Crystal record: Rh6CuAl5 (Cmmm)

The starting structure is a guess, made by putting other elements into another crystal's structure, and relaxing or resizing it with learned potentials.

r2SCAN: meta-GGA DFT (our DFT code), gave the structure
HSE06: hybrid DFT (our DFT code), at the r2SCAN geometry
PBEsol: plane-wave DFT (our DFT code), relaxed for itself

Computing times, on virtual CPUs of a shared AMD EPYC server
Method | k-points | One run
r2SCAN (our DFT code) | 8×8×5 | 87 s on 1 CPU
r2SCAN (VASP) | 8×8×5 | not given
PBEsol (our DFT code) | 8×8×5 | 57 s on 1 CPU
r2SCAN+D3(BJ)-ATM (our DFT code) | 8×8×5 | 68 s on 1 CPU
HSE06 (our DFT code) | 8×8×5 | 94 s on 8 CPUs
One run is the wall time to compute the 12-atom cell from scratch, at fixed geometry with those k-points, plus any analysis of its bands, orbitals and charges, which differs between methods.

HSE06 tends to make a metal's bands too wide and its moments too large, so a GGA is often nearer to measurement. The density of states is a broadened average over interpolated bands, and can be 20% or more from the value at the Fermi level itself.

Property | Method and value
Formation energy (eV/atom) | r2SCAN gives −1.015, PBEsol gives −0.944
Volume per atom (Å³) | r2SCAN gives 13.09, PBEsol gives 13.00
Bulk modulus (GPa) | PBEsol gives 214
Density of states within 0.4 eV of E_F (states/eV per atom) | r2SCAN gives 0.26, HSE06 gives 0.19, PBEsol gives 0.28
Shear modulus (GPa) | PBEsol gives 109
Debye temperature from elasticity (K) | PBEsol gives 500

It has no band gap in r2SCAN, and the states at the Fermi level are mainly Rh d. It has none in HSE06 either.

At 0 K, PBEsol finds no imaginary vibration at the zone centre.

The crystal is orthorhombic (Cmmm). Its primitive cell in POSCAR format:
Rh6CuAl5
1.0
2.0986 -6.2978 0
2.0986 6.2978 0
0 0 5.942
Al Cu Rh
5 1 6
Direct
0.5 0.5 0.5
0.837 0.163 0
0.163 0.837 0
0.833 0.167 0.5
0.167 0.833 0.5
0.5 0.5 0
0 0 0.2537
0 0 0.7463
0.6684 0.3316 0.2501
0.3316 0.6684 0.7499
0.3316 0.6684 0.2501
0.6684 0.3316 0.7499